Relaxed structures: R-3m NaTmS2(10-14) on P42/mnm SnO2(100)

3 cells of NaTmS2(10-14) on 6 of SnO2(100), with [20-2-1] along [01-2]; the film is strained by +1.7% and −3.3% in the plane and +0.6% along its normal. The learned potential PET-MAD placed the film on the substrate, for up to three pairs of terminations. DFT then relaxed up to 6 Å on each side of the interface, with the rest of the substrate held and the rest of the film rigid, and the same atoms of each slab alone.

The interface (21 Na, 96 O, 42 S, 48 Sn and 21 Tm atoms), relaxed in r2SCAN+rVV10:
228
Lattice="6.4097 4.7519 0 -6.4097 9.5039 0 0 0 51.2" pbc="T T F"
O -0.001 1.725 6.54
O -3.206 6.477 6.54
O -0.001 6.477 6.54
O 3.204 6.477 6.54
O -3.206 11.229 6.54
O -0.001 11.229 6.54
Sn 1.601 2.321 7.574
Sn -1.603 7.073 7.574
Sn 1.601 7.073 7.574
Sn 4.806 7.073 7.574
Sn -1.603 11.825 7.574
Sn 1.601 11.825 7.574
O 0 3.425 8.433
O 3.205 3.425 8.433
O -3.205 8.177 8.433
O 0 8.177 8.433
O 3.205 8.177 8.433
O 0 12.929 8.433
O -1.604 5.725 9.091
O 1.601 5.725 9.091
O 4.806 5.725 9.091
O -4.809 10.477 9.091
O -1.604 10.477 9.091
O 1.601 10.477 9.091
Sn -0.001 0.005 9.976
Sn -3.206 4.757 9.976
Sn -0.001 4.757 9.976
Sn 3.203 4.757 9.976
Sn -3.206 9.509 9.976
Sn -0.001 9.509 9.976
O -1.604 3.822 10.883
O 1.601 3.822 10.883
O 4.806 3.822 10.883
O -4.809 8.574 10.883
O -1.604 8.574 10.883
O 1.601 8.574 10.883
O 0 1.451 11.435
O -3.205 6.203 11.435
O 0 6.203 11.435
O 3.205 6.203 11.435
O -3.205 10.955 11.435
O 0 10.955 11.435
Sn -1.602 2.376 12.348
Sn 1.602 2.376 12.348
Sn -4.807 7.128 12.348
Sn -1.602 7.128 12.348
Sn 1.602 7.128 12.348
Sn -1.602 11.88 12.348
O 0 3.3 13.271
O 3.205 3.3 13.271
O -3.205 8.052 13.271
O 0 8.052 13.271
O 3.205 8.052 13.271
O 0 12.803 13.271
O -1.602 5.676 13.8
O 1.602 5.676 13.8
O 4.807 5.676 13.8
O -4.807 10.427 13.8
O -1.602 10.427 13.8
O 1.602 10.427 13.8
Sn 0 0 14.723
Sn -3.205 4.752 14.723
Sn 0 4.752 14.723
Sn 3.205 4.752 14.723
Sn -3.205 9.504 14.723
Sn 0 9.504 14.723
O -1.602 3.828 15.647
O 1.602 3.828 15.647
O 4.807 3.828 15.647
O -4.807 8.58 15.647
O -1.602 8.58 15.647
O 1.602 8.58 15.647
O 0 1.452 16.176
O -3.205 6.204 16.176
O 0 6.204 16.176
O 3.205 6.204 16.176
O -3.205 10.956 16.176
O 0 10.956 16.176
Sn -1.602 2.376 17.1
Sn 1.602 2.376 17.1
Sn -4.807 7.128 17.1
Sn -1.602 7.128 17.1
Sn 1.602 7.128 17.1
Sn -1.602 11.88 17.1
O 0 3.3 18.023
O 3.205 3.3 18.023
O -3.205 8.052 18.023
O 0 8.052 18.023
O 3.205 8.052 18.023
O 0 12.803 18.023
O -1.602 5.676 18.552
O 1.602 5.676 18.552
O 4.807 5.676 18.552
O -4.807 10.427 18.552
O -1.602 10.427 18.552
O 1.602 10.427 18.552
Sn 0 0 19.476
Sn -3.205 4.752 19.476
Sn 0 4.752 19.476
Sn 3.205 4.752 19.476
Sn -3.205 9.504 19.476
Sn 0 9.504 19.476
O -4.789 8.549 20.345
O -1.596 3.796 20.36
O 1.601 3.836 20.37
O 4.794 3.837 20.398
O -1.603 8.584 20.413
O 1.595 8.577 20.412
O 3.164 6.191 20.947
O -0.044 10.938 20.91
O -3.196 10.987 20.914
O 0.017 1.397 20.992
O -3.126 6.168 20.966
O -0.008 6.182 21.004
Sn 1.613 11.809 21.748
Sn 1.645 2.451 21.827
Sn 4.777 7.112 21.811
Sn 1.578 7.122 21.936
Sn -1.557 7.2 21.924
Sn -1.62 11.891 21.876
O 0.049 12.854 22.57
O -0.012 3.333 22.669
O -3.249 8.056 22.727
O 3.193 8.124 22.695
O 3.224 3.396 22.82
O 0.034 8.15 22.871
O 1.568 10.521 23.304
O -4.698 10.564 23.279
O 4.745 5.845 23.416
O -1.658 10.552 23.436
O -1.556 5.805 23.475
O 1.62 5.775 23.518
Sn 0.034 0.089 23.87
Sn -3.18 4.756 24.132
Sn -0.009 4.601 24.217
Sn -3.216 9.37 24.238
Sn 3.252 4.614 24.542
Sn -0.045 9.65 24.459
O 5.171 3.875 25.028
O -1.68 3.731 25.096
O -1.648 8.539 25.119
O -4.966 8.996 25.203
O 1.478 3.865 25.267
O 1.779 9.309 25.455
S -0.576 10.86 26.751
Tm -0.046 13.536 27.019
S 3.656 4.828 27.111
Tm 4.197 7.451 27.246
Na -1.224 7.964 27.38
S 0.325 1.925 27.457
Na 0.967 4.799 27.549
S -1.86 5.277 27.625
S 1.544 7.575 27.637
Tm 1.895 10.199 27.575
Na -3.341 11.148 27.572
S -3.95 8.108 27.667
S -0.252 13.49 29.901
S 4.122 7.238 30.035
Tm 0.247 1.892 30.18
S 1.899 10.327 30.236
Na 3.485 4.397 30.26
Tm -1.855 5.124 30.285
Na 1.357 7.453 30.331
Tm -4.051 8.243 30.256
S -3.536 10.928 30.348
S 0.746 4.564 30.368
S -1.414 7.786 30.392
Na -0.809 10.647 30.351
S 0.237 1.958 32.962
S -1.9 5.126 32.962
S -4.036 8.294 32.962
Tm 0.736 4.603 33.057
Na 3.942 6.978 33.056
Tm -1.401 7.771 33.057
Na 1.806 10.146 33.056
Tm -3.537 10.939 33.057
Na -0.331 13.314 33.056
S 3.375 4.077 33.152
S 1.238 7.245 33.152
S -0.899 10.413 33.152
S 0.71 4.684 35.759
S -1.427 7.852 35.759
S -3.564 11.02 35.759
Na 0.142 1.785 35.854
Tm 3.345 4.162 35.855
Na -1.995 4.953 35.854
S 3.847 6.804 35.95
Tm 1.208 7.33 35.855
Na -4.131 8.121 35.854
S 1.711 9.972 35.95
Tm -0.928 10.498 35.855
S -0.426 13.14 35.95
S 3.319 4.243 38.557
S 1.182 7.411 38.557
S -0.954 10.579 38.557
S 0.047 1.61 38.748
Na 0.614 4.511 38.652
S -2.09 4.778 38.748
Tm 3.818 6.888 38.653
Na -1.522 7.679 38.652
S -4.226 7.946 38.748
Tm 1.681 10.056 38.653
Na -3.659 10.847 38.652
Tm -0.455 13.224 38.653
S 3.841 6.908 41.414
S 1.704 10.076 41.414
S -0.432 13.244 41.414
Tm 0.047 1.663 41.517
Na 3.285 4.065 41.521
S 0.569 4.364 41.518
Tm -2.089 4.831 41.517
Na 1.149 7.233 41.521
S -1.568 7.532 41.518
Tm -4.226 7.999 41.517
Na -0.988 10.401 41.521
S -3.704 10.7 41.518
Tm 0.672 4.464 44.172
Tm -1.464 7.632 44.172
Tm -3.601 10.8 44.172
S 0.146 1.764 44.256
S -1.991 4.932 44.256
Na 3.781 6.754 44.339
S -4.127 8.1 44.256
Na 1.644 9.922 44.339
Na -0.492 13.09 44.339
S 3.212 3.904 44.483
S 1.075 7.072 44.483
S -1.061 10.24 44.483

The strained slab of R-3m NaTmS2(10-14) alone (21 Na, 42 S and 21 Tm atoms), relaxed in r2SCAN+rVV10:
84
Lattice="6.4097 4.7519 0 -6.4097 9.5039 0 0 0 30.72" pbc="T T F"
S 3.602 4.546 6.819
S 1.465 7.714 6.819
S -0.671 10.882 6.819
Na 0.858 4.842 6.922
Na -1.279 8.009 6.922
Na -3.415 11.177 6.922
S 0.195 1.883 7.043
S -1.942 5.051 7.043
S -4.078 8.219 7.043
Tm 3.976 7.128 7.146
Tm 1.84 10.296 7.145
Tm -0.297 13.464 7.145
Tm 0.294 1.985 9.748
Na 3.464 4.33 9.726
Tm -1.843 5.153 9.748
S 4.075 7.225 9.736
Na 1.328 7.499 9.728
Tm -3.979 8.32 9.748
S 1.939 10.393 9.736
Na -0.809 10.666 9.727
S -0.198 13.561 9.736
S 0.745 4.632 9.852
S -1.391 7.8 9.852
S -3.528 10.968 9.852
S 0.28 2.022 12.466
S -1.857 5.19 12.466
S -3.993 8.358 12.466
Tm 0.779 4.667 12.562
Na 3.985 7.042 12.561
Tm -1.358 7.835 12.562
Na 1.848 10.21 12.561
Tm -3.494 11.003 12.562
Na -0.288 13.378 12.561
S 3.417 4.142 12.657
S 1.281 7.31 12.657
S -0.856 10.478 12.657
S 0.752 4.749 15.264
S -1.384 7.917 15.264
S -3.521 11.085 15.264
Na 0.185 1.849 15.359
Tm 3.388 4.226 15.36
Na -1.952 5.017 15.359
Tm 1.251 7.394 15.36
Na -4.089 8.185 15.359
Tm -0.885 10.562 15.36
S 3.89 6.868 15.455
S 1.754 10.036 15.455
S -0.383 13.204 15.455
S 3.362 4.307 18.062
S 1.225 7.475 18.062
S -0.911 10.643 18.062
Na 0.657 4.575 18.157
Tm 3.861 6.952 18.157
Na -1.479 7.743 18.157
Tm 1.724 10.12 18.157
Na -3.616 10.911 18.157
Tm -0.412 13.288 18.157
S 0.09 1.675 18.252
S -2.047 4.843 18.252
S -4.183 8.011 18.252
S 3.884 6.973 20.919
S 1.747 10.141 20.919
S -0.389 13.309 20.919
Tm 0.09 1.727 21.021
Na 3.328 4.129 21.025
S 0.612 4.428 21.023
Tm -2.046 4.895 21.021
Na 1.192 7.297 21.025
S -1.525 7.597 21.023
Tm -4.183 8.063 21.021
Na -0.945 10.465 21.025
S -3.661 10.764 21.023
Tm 0.715 4.529 23.677
Tm -1.421 7.697 23.677
Tm -3.558 10.865 23.677
S 0.189 1.828 23.76
S -1.948 4.996 23.76
Na 3.824 6.818 23.844
S -4.084 8.164 23.76
Na 1.687 9.986 23.844
Na -0.449 13.154 23.844
S 3.255 3.968 23.988
S 1.118 7.136 23.988
S -1.018 10.304 23.988
